Relaxed surfaces of WPt2 (Cmcm)

Miller indices refer to the conventional cell with roughly a = 8.3 Å, b = 4.8 Å, c = 4.5 Å. A slab's termination, or an adsorbate's site, needn't be the most stable one. Unless it was free, the lattice is the bulk crystal's, which may come from another functional.

A (001) slab (12 Pt and 6 W atoms), relaxed in r2SCAN:
18
Lattice="4.8103 0 0 -2.3794 4.1806 0 0 0 26.0853" pbc="T T F"
Pt 2.032 0.76 7.351
Pt -0.345 2.142 7.351
W 2.104 3.619 7.512
W 0.482 0.829 9.573
Pt 2.862 2.21 9.651
Pt 0.505 3.58 9.651
Pt 1.977 0.687 11.902
Pt -0.381 2.058 11.902
W 2.011 3.458 11.923
W 0.42 0.723 14.162
Pt 2.812 2.122 14.183
Pt 0.454 3.493 14.183
Pt 1.926 0.6 16.434
Pt -0.431 1.97 16.434
W 1.949 3.351 16.513
W 0.326 0.561 18.573
Pt 2.775 2.038 18.734
Pt 0.399 3.42 18.734

A (010) slab (20 Pt and 10 W atoms), relaxed in r2SCAN:
30
Lattice="4.5381 0 0 0 8.3168 0 0 0 25.1165" pbc="T T F"
Pt 1.135 1.365 7.451
Pt 1.135 6.952 7.451
W 1.135 4.158 7.619
Pt 3.404 2.798 7.997
Pt 3.404 5.519 7.997
W 3.404 0 8.064
W 1.135 0 9.789
Pt 1.135 2.792 9.83
Pt 1.135 5.524 9.83
W 3.404 4.158 10.431
Pt 3.404 1.355 10.488
Pt 3.404 6.962 10.488
Pt 1.135 1.363 12.222
W 1.135 4.158 12.215
Pt 1.135 6.954 12.222
W 3.404 0 12.901
Pt 3.404 2.795 12.895
Pt 3.404 5.522 12.895
Pt 1.135 2.803 14.629
Pt 1.135 5.513 14.629
W 1.135 0 14.686
Pt 3.404 1.366 15.286
W 3.404 4.158 15.327
Pt 3.404 6.951 15.286
Pt 1.135 1.36 17.12
W 1.135 4.158 17.053
Pt 1.135 6.957 17.12
W 3.404 0 17.498
Pt 3.404 2.793 17.666
Pt 3.404 5.524 17.666

A (100) slab (16 Pt and 8 W atoms), relaxed in r2SCAN:
24
Lattice="4.5381 0 0 0 4.8359 0 0 0 29.948" pbc="T T F"
Pt 1.135 1.573 7.417
Pt 3.404 3.263 7.417
W 3.404 0.884 8.736
W 1.135 3.952 8.736
Pt 1.135 1.558 10.136
Pt 3.404 3.278 10.136
Pt 3.404 0.856 11.529
Pt 1.135 3.98 11.529
W 1.135 1.548 12.891
W 3.404 3.288 12.891
Pt 3.404 0.862 14.259
Pt 1.135 3.974 14.259
Pt 1.135 1.556 15.689
Pt 3.404 3.28 15.689
W 3.404 0.87 17.057
W 1.135 3.966 17.057
Pt 1.135 1.562 18.419
Pt 3.404 3.274 18.419
Pt 3.404 0.86 19.812
Pt 1.135 3.976 19.812
W 1.135 1.534 21.212
W 3.404 3.302 21.212
Pt 3.404 0.845 22.531
Pt 1.135 3.991 22.531

A (021) slab (20 Pt and 10 W atoms), relaxed in r2SCAN:
30
Lattice="6.6131 0 0 1.3834 6.4668 0 0 0 23.7429" pbc="T T F"
Pt 4.012 1.432 7.416
Pt 2.239 3.624 7.416
W 7.043 5.696 7.601
Pt 6.192 3.172 7.757
Pt 4.397 5.392 7.757
W 1.354 1.095 7.917
W 4.018 3.249 9.416
Pt 5.783 1.085 9.548
Pt 2.271 5.428 9.548
Pt 3.046 0.705 9.967
Pt 1.327 2.831 9.967
W 6.191 5.006 9.957
Pt 5.731 2.892 11.645
Pt 4.027 5 11.645
W 0.89 0.72 11.668
Pt 4.84 0.309 12.098
W 3.068 2.481 12.075
Pt 1.315 4.668 12.098
Pt 2.632 0.37 13.776
Pt 0.913 2.496 13.776
W 5.765 4.662 13.786
Pt 4.788 2.116 14.195
Pt 3.071 4.24 14.195
W 7.937 6.419 14.327
W 2.604 2.106 15.826
Pt 4.38 0.03 15.985
Pt 0.945 4.276 15.985
W 4.912 3.972 16.142
Pt 6.559 1.77 16.327
Pt 3.103 6.044 16.327
